Tetragonal Fr2K2OCl2 from first principles

This crystal was built from Fr2K2OI2 (I4/mmm; itself a constructed crystal) by replacing I by Cl.

How was it computed?
Our DFT code relaxed the cell in r2SCAN, with our DFT code's soft PAW datasets, plane waves to 500 eV, Gaussian smearing of 0.02 eV. A copy was also relaxed with the hybrid HSE06 (VASP) and PBEsol (our DFT code).

Computing times, on virtual CPUs of a shared AMD EPYC server
Method | k-points | One run
r2SCAN (our DFT code) | 5×5×5 | 41 s on 1 CPU
PBEsol (our DFT code) | 5×5×5 | 29 s on 1 CPU
r2SCAN+D3(BJ)-ATM (our DFT code) | 5×5×5 | 68 s on 1 CPU
PBE0-1/3 (VASP) | 3×3×3 | not given
HSE06 (VASP) | 3×3×3 | not given
One run is the wall time to compute the 7-atom cell from scratch, at fixed geometry with those k-points, plus any analysis of its bands, orbitals and charges, which differs between methods. Semilocal runs correct the energies, forces and stresses of PBE0-1/3 (VASP) and HSE06 (VASP) for a coarse k-mesh, and a single run's time leaves them out.

The HSE06 k-mesh is coarse, which can put its gap about 0.05 eV off.

Where are the atoms?
The crystal is tetragonal (I4/mmm). Its primitive cell in POSCAR format:
Fr2K2OCl2
1.0
0 -5.2022 0
-5.2022 0 0
2.6011 -2.6011 -8.8693
O K Cl Fr
1 2 2 2
Direct
0 0 0
0.5 0 0
0 0.5 0
0.3773 0.6227 0.2454
0.6227 0.3773 0.7546
0.1579 0.8421 0.6842
0.8421 0.1579 0.3158

Fr has 5 Cl at 3.73 to 3.89 and 1 O at 2.80 Å; K has 4 Cl at 3.39 and 2 O at 2.60 Å.

What does the calculation predict?
Band gap (eV): r2SCAN gives 1.40, HSE06 gives 2.21, PBEsol gives 1.07
Formation energy (eV/atom): r2SCAN gives −1.758, HSE06 gives −1.577, PBEsol gives −1.576
Volume per atom (Å³): r2SCAN gives 34.29, HSE06 gives 35.16, PBEsol gives 33.30
Mean static permittivity: r2SCAN gives 8.2
Bulk modulus (GPa): PBEsol gives 14
Harmonic-mean electron mass (m_e): r2SCAN gives 0.374, HSE06 gives 0.379, PBEsol gives 0.336

In r2SCAN the gap is direct; the valence edge is mainly O p. PBE0-1/3 typically makes a semiconductor's gap 1.1 eV too wide. The hybrid PBE0-1/3 in the program VASP disagrees on the band gap, giving 3.59 eV.

What is known of its stability?
At 0 K, r2SCAN finds no imaginary vibration at the zone centre.